Relaxed crystal structures

Na3VO3S (R3c), relaxed in r2SCAN:
{"group": "R3c", "cell": {"a": 8.513, "c": 12.16}, "sites": [["Na", "18b", -0.0005, 0.3091, 0], ["V", "6a", 0, 0, 0.2176], ["O", "18b", -0.0002, 0.1886, 0.1742], ["S", "6a", 0, 0, 0.401]]}

Rb2NaVO4 (P21/m), relaxed in r2SCAN:
{"group": "P2_1/m", "cell": {"a": 5.914, "b": 5.999, "c": 7.94, "beta": 92.71}, "sites": [["Rb", "2e", 0.6391, 0.75, 0.1769], ["Rb", "2e", 0.8043, 0.25, 0.5121], ["Na", "2e", 0.8771, 0.25, 0.0276], ["V", "2e", 0.297, 0.25, 0.2545], ["O", "2e", 0.5683, 0.25, 0.1862], ["O", "2e", 0.3005, 0.25, 0.4698], ["O", "4f", 0.1543, 0.0199, 0.1768]]}

RbNa2VO4 (I-42m), relaxed in r2SCAN:
{"group": "I-42m", "cell": {"a": 5.792, "c": 7.455}, "sites": [["Rb", "2b", 0, 0, 0.5], ["Na", "4d", 0, 0.5, 0.25], ["V", "2a", 0, 0, 0], ["O", "8i", 0.1715, 0.1715, 0.1327]]}

Rb3VO4 (Pmmn), relaxed in r2SCAN:
{"group": "Pmmn", "origin": 2, "cell": {"a": 6.026, "b": 8.559, "c": 6.267}, "sites": [["Rb", "2a", 0.25, 0.25, 0.1867], ["Rb", "4e", 0.25, 0.0054, 0.7109], ["V", "2b", 0.25, 0.75, 0.294], ["O", "4e", 0.25, 0.583, 0.1425], ["O", "4f", 0.5213, 0.25, 0.5421]]}

Rb3VO4 (P21/m), relaxed in r2SCAN:
{"group": "P2_1/m", "cell": {"a": 6.235, "b": 8.44, "c": 6.258, "beta": 99.5}, "sites": [["Rb", "2e", 0.1491, 0.25, 0.1831], ["Rb", "4f", 0.2893, 0.0083, 0.7106], ["V", "2e", 0.7529, 0.25, 0.7085], ["O", "2e", 0.5194, 0.25, 0.5196], ["O", "2e", 0.9709, 0.25, 0.5703], ["O", "4f", 0.2433, 0.5826, 0.136]]}
